Relaxed structures from a DFT study of gaseous AlCpCl2; name: dichloro(cyclopentadienyl)aluminium

They can include metastable forms and fragments. An ion may have rearranged or come apart. Learned potentials proposed many of the starting structures.

The neutral form of AlCpCl2 (1 Al, 5 C, 2 Cl and 5 H atoms, singlet), relaxed in ωB97X-D3(BJ):
13
pbc="F F F"
Al 0.953 -0.267 0.691
C -1.24 0.035 0.588
C -0.856 -1.016 -0.301
C -0.009 -0.458 -1.297
C 0.183 0.916 -0.992
C -0.599 1.223 0.165
H -1.856 -0.074 1.48
H -1.167 -2.059 -0.236
H 0.492 -1.011 -2.091
H 0.812 1.613 -1.547
H -0.64 2.186 0.673
Cl 1.23 0.247 2.727
Cl 2.696 -1.334 0.14

The cation of AlCpCl2 (1 Al, 5 C, 2 Cl and 5 H atoms, charge +1, doublet), relaxed in ωB97X-D3(BJ):
13
pbc="F F F"
Al 1.081 -0.307 0.805
C -1.225 0.006 0.592
C -0.827 -1.044 -0.241
C -0.006 -0.478 -1.277
C 0.23 0.926 -0.964
C -0.536 1.24 0.146
H -1.9 -0.057 1.448
H -1.161 -2.081 -0.186
H 0.396 -1.013 -2.141
H 0.86 1.604 -1.542
H -0.623 2.213 0.634
Cl 1.018 0.234 2.787
Cl 2.693 -1.244 -0.062

The anion of AlCpCl2 (1 Al, 5 C, 2 Cl and 5 H atoms, charge -1, doublet), relaxed in ωB97X-D3(BJ):
13
pbc="F F F"
Al 1.57 -0.33 1.009
C -1.739 0.042 0.32
C -1.345 -0.967 -0.621
C -0.091 -0.647 -1.116
C 0.365 0.559 -0.447
C -0.729 0.987 0.407
H -2.661 0.036 0.908
H -1.917 -1.867 -0.864
H 0.498 -1.223 -1.834
H 1.113 1.242 -0.867
H -0.711 1.871 1.049
Cl 2.338 1.378 2.183
Cl 3.311 -1.082 -0.127
